Relaxed surfaces of BaCdInBi2 (R-3m)

Miller indices refer to the conventional cell with roughly a = 4.9 Å, c = 54.5 Å. A slab's termination, or an adsorbate's site, needn't be the most stable one. Unless it was free, the lattice is the bulk crystal's, which may come from another functional.

A (10-14) slab (6 Ba, 12 Bi, 6 Cd and 6 In atoms), relaxed in r2SCAN:
30
Lattice="4.8579 0 0 0 18.7326 0 0 0 27.0018" pbc="T T F"
Bi 2.429 9.291 8.164
In 0 7.452 8.471
Ba 0 11.89 8.734
Bi 2.429 14.494 9.133
Bi 0 0.218 9.45
Cd 2.429 17.381 9.35
Ba 2.429 2.64 10.312
Cd 0 15.537 10.467
Bi 0 5.356 10.795
In 2.429 9.406 11.134
In 2.429 6.729 11.982
Bi 0 10.944 12.053
Cd 0 0.173 12.421
Ba 2.429 13.458 12.713
Bi 0 16.002 13.388
Bi 2.429 1.471 13.614
Ba 0 4.015 14.289
Cd 2.429 17.3 14.581
Bi 2.429 6.529 14.948
In 0 10.744 15.019
In 0 8.066 15.867
Bi 2.429 12.117 16.207
Cd 2.429 1.936 16.535
Ba 0 14.833 16.689
Bi 2.429 17.255 17.552
Cd 0 0.092 17.651
Bi 0 2.979 17.868
Ba 2.429 5.583 18.267
In 2.429 10.021 18.531
Bi 0 8.182 18.838

A (10-17) slab (6 Ba, 12 Bi, 6 Cd and 6 In atoms), relaxed in r2SCAN:
30
Lattice="4.8579 0 0 -2.4289 20.3914 0 0 0 25.4163" pbc="T T F"
Bi 0 13.29 8.531
Cd 2.429 11.772 8.744
Bi 0 18.368 8.824
Ba 2.429 15.795 8.918
Bi 2.429 3.893 9.096
Bi 2.429 8.946 9.209
In 0 2.185 9.265
Ba 0 6.436 9.343
In 2.429 19.809 9.614
Cd 0 10.292 10.271
Cd 0 13.853 11.462
In 2.429 4.359 12.083
Bi 2.429 15.345 12.369
Ba 0 17.961 12.471
Bi 0 0.237 12.592
Bi 0 5.978 12.824
Ba 2.429 8.645 12.945
Bi 0 11.261 13.047
In 2.429 1.856 13.333
Cd 2.429 12.752 13.955
Cd 2.429 16.313 15.145
In 0 6.797 15.802
Ba 2.429 20.17 16.073
In 0 4.03 16.151
Bi 0 17.66 16.207
Bi 2.429 2.321 16.32
Ba 0 10.811 16.498
Bi 2.429 8.238 16.592
Cd 0 14.834 16.672
Bi 2.429 13.316 16.886

A (1 0 -1 10) slab (8 Ba, 16 Bi, 8 Cd and 8 In atoms), relaxed in r2SCAN:
40
Lattice="4.8579 0 0 0 22.7179 0 0 0 27.6742" pbc="T T F"
Bi 0 3.715 7.627
Ba 2.429 1.202 8.141
Bi 0 21.319 8.464
Cd 2.429 4.901 8.552
In 2.429 19.682 8.92
Bi 0 15.56 9.277
Bi 0 10.5 9.609
Ba 2.429 13.062 9.687
Cd 2.429 9.021 9.945
In 2.429 17.093 9.948
Bi 2.429 6.396 11.136
Ba 0 3.784 11.314
In 0 22.22 11.341
Bi 2.429 1.232 11.709
Cd 0 7.988 11.78
Cd 0 11.396 12.479
Bi 2.429 18.247 12.767
Ba 0 15.62 12.907
In 0 20.012 13.075
Bi 2.429 12.978 13.171
Bi 0 9.086 14.503
In 2.429 2.051 14.599
Ba 2.429 6.443 14.767
Bi 0 3.816 14.907
Cd 2.429 10.667 15.195
Cd 2.429 14.075 15.894
Bi 0 20.832 15.965
In 2.429 22.561 16.333
Ba 2.429 18.279 16.36
Bi 0 15.667 16.538
In 0 4.97 17.726
Cd 0 13.042 17.73
Ba 0 9.001 17.987
Bi 2.429 11.563 18.065
Bi 2.429 6.503 18.397
In 0 2.381 18.754
Cd 0 17.163 19.123
Bi 2.429 0.744 19.21
Ba 0 20.862 19.533
Bi 2.429 18.348 20.047

A (0001) slab (2 Ba, 4 Bi, 2 Cd and 2 In atoms), relaxed in r2SCAN:
10
Lattice="4.8579 0 0 -2.4289 4.207 0 0 0 31.5704" pbc="T T F"
Cd 0 0 8.191
Bi 0 2.805 8.715
Ba 2.429 1.402 11.021
Bi 0 0 13.253
In 0 2.805 14.382
In 0 2.805 17.189
Bi 2.429 1.402 18.318
Ba 0 0 20.55
Bi 0 2.805 22.856
Cd 2.429 1.402 23.379
